Crystal record: GeRhF6 (R-3)

GeRhF6 was derived from SnRhF6 (R-3; itself a constructed crystal) by replacing Sn by Ge.

Method
We optimised the atoms and lattice with plane-wave r2SCAN in VASP, keeping the symmetry. We then ran RPA@r2SCAN (VASP) on the result. For comparison we relaxed it with PBEsol (VASP).

Computing times, on virtual CPUs of a shared AMD EPYC server
Method | k-points | One run
r2SCAN (VASP) | 8×8×8 | not given
r2SCAN (GPAW) | 8×8×8 | 6.5 min on 8 CPUs
PBEsol (VASP) | 8×8×8 | not given
RPA@r2SCAN (VASP) | n/a | not given
One run is the wall time to compute the 8-atom cell from scratch, at fixed geometry with those k-points, plus any analysis of its bands, orbitals and charges, which differs between methods. The RPA's time for a cell covers about twenty starts of its program, on the primitive cell and several k-meshes, which count as one run.

A machine-learned potential finds that this structure, once disturbed, distorts and gains at least 16 meV per atom. r2SCAN often misses the gap of magnetic compounds like this one. The RPA's numerical error is about 5 meV per atom in a crystal with a clear gap and 15 in one without (40 in a magnetic metal), or at times three times that, so it doesn't resolve smaller differences. The density of states is a broadened average over interpolated bands, and can be 20% or more from the value at the Fermi level itself. The spins were started parallel, and another order may lie lower.

Structure
Trigonal, R-3 (No. 148, hexagonal axes), with a = 4.971 Å, c = 13.714 Å
F 18f (0.0375, 0.3657, 0.0904)
Rh 3a (0, 0, 0)
Ge 3b (0, 0, 1/2)

Properties
Property | r2SCAN | PBEsol | RPA@r2SCAN
Formation energy (eV/atom) | −2.127 | −1.858 | −2.008
Spin moment per atom (μB) | 0.12 | 0.12 | n/a
Volume per atom (Å³) | 12.23 | 12.39 | n/a
Density of states at E_F (states/eV per atom) | 0.45 | 0.39 | n/a

It has no band gap in r2SCAN, and the states at the Fermi level are mainly Rh d. The hybrid HSE06 in the program VASP has no result, as it failed a test of convergence. PBEsol+DMFT in the program w2dynamics has no result, as its moments came out too far above those with which the cell was relaxed.

Stability
At 0 K, the machine-learned potential SevenNet-l3i5 finds no imaginary vibration in a supercell of 64 atoms.